Relaxed crystal structures

Zr2SnS6 (P63/mmc), relaxed in r2SCAN+rVV10:
{"group": "P6_3/mmc", "cell": {"a": 3.637, "c": 36.907}, "sites": [["Zr", "4f", "1/3", "2/3", 0.5872], ["Sn", "2c", "1/3", "2/3", 0.25], ["S", "4e", 0, 0, 0.0477], ["S", "4e", 0, 0, 0.2068], ["S", "4f", "1/3", "2/3", 0.1268]]}

Zr2SnS6 (C2/m), relaxed in r2SCAN+rVV10:
{"group": "C2/m", "cell": {"a": 19.205, "b": 3.661, "c": 5.912, "beta": 89.19}, "sites": [["Sn", "2a", 0, 0, 0], ["Zr", "4i", 0.3318, 0, -0.0257], ["S", "4i", 0.1103, 0, 0.2601], ["S", "4i", 0.4425, 0, 0.2374], ["S", "4i", 0.7813, 0, 0.2381]]}

Zr2SnS6 (C2/m), relaxed in r2SCAN+rVV10:
{"group": "C2/m", "cell": {"a": 18.453, "b": 3.664, "c": 6.545, "beta": 98.43}, "sites": [["Zr", "4i", 0.1635, 0, 0.4323], ["Sn", "2a", 0, 0, 0], ["S", "4i", 0.0463, 0, 0.6078], ["S", "4i", 0.2886, 0, 0.3086], ["S", "4i", 0.3878, 0, 0.8234]]}

Zr2SnS6 (C2/m), relaxed in r2SCAN+rVV10:
{"group": "C2/m", "cell": {"a": 17.576, "b": 3.708, "c": 6.269, "beta": 94.24}, "sites": [["Sn", "2a", 0, 0, 0], ["Zr", "4i", 0.3389, 0, 0.4601], ["S", "4i", 0.0799, 0, 0.3712], ["S", "4i", 0.2393, 0, 0.7352], ["S", "4i", 0.5865, 0, 0.8889]]}

Zr2SnS6 (P3m1), relaxed in r2SCAN+rVV10:
{"group": "P3m1", "cell": {"a": 3.67, "c": 17.757}, "sites": [["Sn", "1b", "1/3", "2/3", 0], ["Zr", "1a", 0, 0, 0.337], ["Zr", "1a", 0, 0, 0.6672], ["S", "1a", 0, 0, 0.0822], ["S", "1c", "2/3", "1/3", 0.9177], ["S", "1c", "2/3", "1/3", 0.2556], ["S", "1b", "1/3", "2/3", 0.4183], ["S", "1c", "2/3", "1/3", 0.5858], ["S", "1b", "1/3", "2/3", 0.7485]]}
